Relaxed structures: In0.625Al0.0625Ga0.3125As/AlAs0.75Sb0.25 on InP(001)

Each layer is strained to the substrate's lattice, and an alloy is one quasirandom cell.

A superlattice of the two layers (Al26As42Ga7In15Sb6), relaxed in r2SCAN:
96
Lattice="8.3226 0 0 0 8.3226 0 0 0 34.9675" pbc="T T T"
Ga 8.319 4.138 0.57
In 0.026 0.019 0.679
Ga 4.14 0.1 0.708
Al 4.168 4.041 0.662
As 2.065 4.117 1.973
As 6.261 4.116 1.98
As 6.143 0.044 2.119
As 2.185 0.046 2.164
In 2.122 6.186 3.589
In 6.201 6.199 3.578
In 2.094 2.143 3.711
In 6.23 2.126 3.698
As 8.32 6.237 5.096
As 4.164 6.132 5.218
As 8.32 2.081 5.255
As 4.166 2.2 5.327
Ga 4.163 4.215 6.738
In 8.321 4.22 6.745
In 0.001 8.259 6.745
In 4.161 8.283 6.732
As 2.19 4.262 8.204
As 6.133 4.263 8.204
As 2.085 8.218 8.323
As 6.238 8.217 8.322
In 2.124 2.115 9.721
In 6.199 2.118 9.716
Ga 2.123 6.2 9.722
Ga 6.2 6.198 9.72
As 8.321 6.122 11.043
As 8.32 2.199 11.218
As 4.165 6.223 11.17
As 4.165 2.081 11.348
Ga 0.002 4.207 12.606
Al 4.16 4.193 12.625
Ga 4.171 8.271 12.604
In 8.308 8.277 12.562
As 2.082 4.199 13.977
As 6.241 4.199 13.974
As 2.17 8.292 14.003
As 6.149 8.292 14.05
In 2.113 2.076 15.532
In 6.213 2.106 15.562
In 6.224 6.222 15.639
In 2.096 6.253 15.61
As 0.015 2.06 17.099
As 4.148 2.077 17.19
As 0.012 6.263 17.195
As 4.146 6.25 17.237
Al 0.086 4.126 18.443
Al 8.321 0.037 18.526
Al 4.068 4.153 18.526
Al 4.164 0.012 18.579
As 2.057 0.028 19.907
As 2.045 4.133 19.924
As 6.268 0.035 19.956
Sb 6.27 4.14 19.972
Al 1.987 6.249 21.231
Al 2.066 2.07 21.33
Al 6.365 6.353 21.392
Al 6.253 1.985 21.485
As 0.058 2.063 22.791
As 4.101 2.061 22.773
As 0.075 6.261 22.787
Sb 4.117 6.255 22.769
Al 0.125 0.005 24.177
Al 4.049 4.058 24.23
Al 0.107 4.157 24.157
Al 4.033 0.098 24.253
As 2.058 0.016 25.691
Sb 6.258 0.015 25.673
As 2.06 4.146 25.687
Sb 6.256 4.147 25.676
Al 2.062 2.065 27.076
Al 2.077 6.26 27.056
Al 6.257 2.079 27.277
Al 6.241 6.244 27.251
As 0.063 2.066 28.534
As 4.098 2.058 28.525
As 0.059 6.261 28.53
As 4.098 6.268 28.521
Al 4.031 4.165 29.841
Al 0.037 0.017 29.928
Al 4.124 0 29.946
Al 0.123 4.151 29.852
As 6.259 0.023 31.285
As 2.081 4.147 31.332
Sb 6.234 4.154 31.276
As 2.065 0.013 31.35
Al 2.09 2.084 32.741
Al 2.006 6.236 32.676
Al 6.335 6.345 32.724
Al 6.23 1.996 32.788
As 0.011 2.138 34.09
As 0.02 6.183 34.125
As 4.15 2.055 34.165
Sb 4.157 6.263 34.2
